Relaxed surfaces of PrRh2Sn4 (Pnma)

Miller indices refer to the conventional cell with roughly a = 18.6 Å, b = 4.5 Å, c = 7.2 Å. A slab's termination, or an adsorbate's site, needn't be the most stable one. Unless it was free, the lattice is the bulk crystal's, which may come from another functional.

A (100) slab (4 Pr, 8 Rh and 16 Sn atoms), relaxed in r2SCAN with the first 14 atoms held:
28
Lattice="4.4971 0 0 0 7.2216 0 0 0 32.7482" pbc="T T F"
Sn 3.373 6.942 6.733
Sn 1.124 2.776 6.954
Rh 1.124 5.511 7.306
Sn 3.373 4.45 8.322
Rh 3.373 1.783 8.468
Sn 1.124 0.289 9.02
Pr 1.124 3.608 10.407
Sn 3.373 1.422 11.143
Sn 3.373 5.623 11.419
Rh 1.124 7.11 11.715
Rh 3.373 3.499 13.123
Sn 1.124 2.012 13.418
Sn 1.124 5.033 13.694
Pr 3.373 7.218 14.43
Sn 3.373 3.752 15.826
Rh 1.124 5.391 16.421
Sn 1.124 0.942 16.488
Sn 3.373 6.254 17.649
Rh 3.373 1.808 17.707
Sn 1.124 3.445 18.301
Pr 1.124 0.003 19.72
Sn 3.373 2.155 20.465
Sn 3.373 5.182 20.648
Rh 1.124 3.686 20.973
Rh 3.373 0.084 22.271
Sn 1.124 1.538 22.888
Sn 1.124 5.82 22.997
Pr 3.373 3.635 23.482

A (100) slab (4 Pr, 8 Rh and 16 Sn atoms), relaxed in r2SCAN with the first 14 atoms held:
28
Lattice="4.4971 0 0 0 7.2216 0 0 0 32.7482" pbc="T T F"
Pr 3.373 3.638 6.772
Sn 1.124 5.826 7.263
Sn 1.124 1.543 7.372
Rh 3.373 0.091 7.989
Rh 1.124 3.691 9.276
Sn 3.373 5.188 9.605
Sn 3.373 2.157 9.792
Pr 1.124 0.003 10.553
Sn 1.124 3.447 11.941
Rh 3.373 1.827 12.557
Sn 3.373 6.267 12.604
Sn 1.124 0.955 13.767
Rh 1.124 5.395 13.814
Sn 3.373 3.775 14.43
Pr 3.373 7.214 15.825
Sn 1.124 5.046 16.587
Sn 1.124 2.027 16.81
Rh 3.373 3.514 17.113
Rh 1.124 7.131 18.53
Sn 3.373 5.611 18.89
Sn 3.373 1.425 19.058
Pr 1.124 3.593 19.877
Sn 1.124 0.288 21.226
Rh 3.373 1.775 21.758
Sn 3.373 4.434 21.965
Rh 1.124 5.511 22.952
Sn 1.124 2.758 23.319
Sn 3.373 6.952 23.51

A (100) slab with CO added as an adsorbate (1 C, 1 O, 8 Pr, 16 Rh and 32 Sn atoms), relaxed in r2SCAN with the first 28 atoms held:
58
Lattice="4.4971 7.2216 0 -4.4971 7.2216 0 0 0 32.7482" pbc="T T F"
Pr -1.124 3.638 6.772
Pr -1.124 10.86 6.772
Sn -3.373 5.826 7.263
Sn 1.124 5.826 7.263
Sn -3.373 8.765 7.372
Sn 1.124 8.765 7.372
Rh -1.124 7.312 7.989
Rh 3.373 7.312 7.989
Rh 1.124 3.691 9.276
Rh 1.124 10.913 9.276
Sn -1.124 5.188 9.605
Sn -1.124 12.409 9.605
Sn -1.124 2.157 9.792
Sn -1.124 9.379 9.792
Pr -3.373 7.225 10.553
Pr 1.124 7.225 10.553
Sn 1.124 3.447 11.941
Sn 1.124 10.668 11.941
Rh -1.124 1.827 12.557
Sn -1.124 6.267 12.604
Sn 3.373 6.267 12.604
Rh -1.124 9.048 12.557
Rh 1.124 5.395 13.814
Sn -3.373 8.176 13.767
Sn 1.124 8.176 13.767
Rh 1.124 12.617 13.814
Sn -1.124 3.775 14.43
Sn -1.124 10.997 14.43
Pr -1.122 7.215 15.827
Pr 3.371 7.215 15.827
Sn 1.125 5.04 16.587
Sn 1.125 12.259 16.579
Sn 1.125 2.033 16.809
Sn 1.125 9.255 16.816
Rh -1.122 3.518 17.11
Rh -1.126 10.74 17.11
Rh -3.372 7.115 18.496
Rh 1.125 7.117 18.522
Sn -1.123 5.606 18.892
Sn 3.372 5.607 18.892
Sn -1.121 8.647 19.036
Sn 3.37 8.647 19.036
Pr 1.125 3.605 19.916
Pr 1.125 10.825 19.9
Sn -3.373 7.45 21.156
Sn 1.125 7.421 21.225
Rh -1.099 8.988 21.721
Rh 3.348 8.988 21.721
Sn -1.097 4.403 22.024
Sn -1.151 11.625 22.024
Rh -3.372 5.479 22.948
Rh 1.125 5.495 23.168
Sn 1.125 9.935 23.305
Sn 1.125 2.536 23.41
Sn -1.207 6.996 23.469
Sn 3.456 6.996 23.47
C 1.123 5.19 25.022
O 1.122 5.092 26.167

A (100) slab with CO added as an adsorbate (1 C, 1 O, 8 Pr, 16 Rh and 32 Sn atoms), relaxed in r2SCAN with the first 28 atoms held:
58
Lattice="4.4971 7.2216 0 -4.4971 7.2216 0 0 0 32.7482" pbc="T T F"
Sn -1.124 6.942 6.733
Sn 3.373 6.942 6.733
Sn 1.124 2.776 6.954
Sn 1.124 9.998 6.954
Rh -3.373 5.511 7.306
Rh 1.124 5.511 7.306
Sn -1.124 4.45 8.322
Sn -1.124 11.671 8.322
Rh -1.124 9.004 8.468
Rh 3.373 9.004 8.468
Sn -3.373 7.511 9.02
Sn 1.124 7.511 9.02
Pr 1.124 3.608 10.407
Pr 1.124 10.829 10.407
Sn -1.124 8.643 11.143
Sn 3.373 8.643 11.143
Sn -1.124 5.623 11.419
Sn 3.373 5.623 11.419
Rh -3.373 7.11 11.715
Rh 1.124 7.11 11.715
Rh -1.124 3.499 13.123
Rh -1.124 10.721 13.123
Sn 1.124 2.012 13.418
Sn 1.124 9.233 13.418
Sn 1.124 5.033 13.694
Sn 1.124 12.254 13.694
Pr -1.124 7.218 14.43
Pr 3.373 7.218 14.43
Sn -1.124 3.747 15.817
Sn -1.124 10.972 15.823
Rh 1.125 5.39 16.433
Rh 1.124 12.611 16.433
Sn -3.371 8.162 16.49
Sn 1.123 8.162 16.49
Sn -1.124 6.248 17.63
Sn 3.373 6.249 17.644
Rh -1.124 9.015 17.704
Rh 3.373 9.017 17.702
Sn 1.129 3.435 18.287
Sn 1.119 10.656 18.287
Pr -3.357 7.209 19.733
Pr 1.109 7.209 19.733
Sn -1.124 2.174 20.422
Sn -1.124 9.374 20.446
Sn -1.124 12.369 20.601
Sn -1.124 5.197 20.706
Rh 1.122 3.69 20.965
Rh 1.126 10.911 20.965
Rh 3.373 7.269 22.224
Rh -1.124 7.237 22.735
Sn -3.492 8.776 22.815
Sn 1.244 8.776 22.815
Sn -3.492 5.736 22.994
Sn 1.243 5.736 22.994
Pr -1.124 3.704 23.528
Pr -1.124 10.706 23.498
C -1.124 7.524 24.536
O -1.124 7.714 25.683
